Relaxed structures: Y7CoI12

The amount of Lu in Y7CoI12 was varied, by putting it in place of one Y atom (6-fold site) in cells of 40 and 20 atoms. In each cell the atoms and the lattice relaxed.

Y7CoI12 (R-3), relaxed in r2SCANh:
{"group": "R-3", "cell": {"a": 15.507, "c": 10.858}, "sites": [["Co", "3b", 0, 0, 0.5], ["I", "18f", 0.0177, 0.4308, 0.1572], ["I", "18f", 0.0499, 0.8717, 0.838], ["Y", "3a", 0, 0, 0], ["Y", "18f", 0.0419, 0.8873, 0.3653]]}

Lu substituting for Y (6-fold site) in Y7CoI12 (R-3), 7.14% Lu, relaxed in HSE06:
{"group": "R-3", "cell": {"a": 15.54, "c": 21.729}, "sites": [["Co", "6c", 0, 0, 0.2496], ["I", "18f", 0.0182, 0.4316, 0.9221], ["I", "18f", 0.0185, 0.4315, 0.4227], ["I", "18f", 0.0486, 0.8736, 0.0795], ["I", "18f", 0.0494, 0.8726, 0.5812], ["Lu", "3a", 0, 0, 0], ["Y", "3b", 0, 0, 0.5], ["Y", "18f", 0.0412, 0.8875, 0.8175], ["Y", "18f", 0.0414, 0.8876, 0.3168]]}

Lu substituting for Y (6-fold site) in Y7CoI12 (R-3), 7.14% Lu, relaxed in PBEsol:
{"group": "R-3", "cell": {"a": 15.207, "c": 21.167}, "sites": [["Co", "6c", 0, 0, 0.2498], ["I", "18f", 0.0158, 0.4284, 0.9207], ["I", "18f", 0.0163, 0.4282, 0.4214], ["I", "18f", 0.0495, 0.8705, 0.0789], ["I", "18f", 0.0506, 0.8689, 0.5808], ["Lu", "3a", 0, 0, 0], ["Y", "3b", 0, 0, 0.5], ["Y", "18f", 0.0426, 0.886, 0.8192], ["Y", "18f", 0.0429, 0.8862, 0.3189]]}

Lu substituting for Y (6-fold site) in Y7CoI12 (R-3), 7.14% Lu, relaxed in r2SCAN:
{"group": "R-3", "cell": {"a": 15.526, "c": 21.67}, "sites": [["Co", "6c", 0, 0, 0.2496], ["I", "18f", 0.0179, 0.431, 0.9208], ["I", "18f", 0.0182, 0.4308, 0.4216], ["I", "18f", 0.0491, 0.8732, 0.0791], ["I", "18f", 0.0501, 0.8718, 0.5813], ["Lu", "3a", 0, 0, 0], ["Y", "3b", 0, 0, 0.5], ["Y", "18f", 0.0419, 0.8872, 0.8181], ["Y", "18f", 0.0421, 0.8873, 0.3172]]}

Lu substituting for Y (6-fold site) in Y7CoI12 (R-3), 7.14% Lu, relaxed in r2SCANh:
{"group": "R-3", "cell": {"a": 15.502, "c": 21.654}, "sites": [["Co", "6c", 0, 0, 0.2496], ["I", "18f", 0.0176, 0.4307, 0.9212], ["I", "18f", 0.018, 0.4306, 0.4218], ["I", "18f", 0.049, 0.873, 0.0791], ["I", "18f", 0.05, 0.8716, 0.5811], ["Lu", "3a", 0, 0, 0], ["Y", "3b", 0, 0, 0.5], ["Y", "18f", 0.0418, 0.8873, 0.8179], ["Y", "18f", 0.042, 0.8874, 0.3172]]}

Lu substituting for Y (6-fold site) in Y7CoI12 (R-3), 14.3% Lu, relaxed in HSE06:
{"group": "R-3", "cell": {"a": 15.54, "c": 10.836}, "sites": [["Co", "3b", 0, 0, 0.5], ["I", "18f", 0.0185, 0.4314, 0.1551], ["I", "18f", 0.0488, 0.8736, 0.8409], ["Lu", "3a", 0, 0, 0], ["Y", "18f", 0.0414, 0.8876, 0.3654]]}

Lu substituting for Y (6-fold site) in Y7CoI12 (R-3), 14.3% Lu, relaxed in PBEsol:
{"group": "R-3", "cell": {"a": 15.203, "c": 10.558}, "sites": [["Co", "3b", 0, 0, 0.5], ["I", "18f", 0.0162, 0.428, 0.1576], ["I", "18f", 0.0496, 0.8704, 0.8422], ["Lu", "3a", 0, 0, 0], ["Y", "18f", 0.0428, 0.8861, 0.3618]]}

Lu substituting for Y (6-fold site) in Y7CoI12 (R-3), 14.3% Lu, relaxed in r2SCAN:
{"group": "R-3", "cell": {"a": 15.524, "c": 10.802}, "sites": [["Co", "3b", 0, 0, 0.5], ["I", "18f", 0.0182, 0.4307, 0.1574], ["I", "18f", 0.0493, 0.8732, 0.8416], ["Lu", "3a", 0, 0, 0], ["Y", "18f", 0.0421, 0.8873, 0.3643]]}

Lu substituting for Y (6-fold site) in Y7CoI12 (R-3), 14.3% Lu, relaxed in r2SCANh:
{"group": "R-3", "cell": {"a": 15.502, "c": 10.799}, "sites": [["Co", "3b", 0, 0, 0.5], ["I", "18f", 0.0179, 0.4304, 0.1569], ["I", "18f", 0.0493, 0.873, 0.8417], ["Lu", "3a", 0, 0, 0], ["Y", "18f", 0.0419, 0.8874, 0.3646]]}
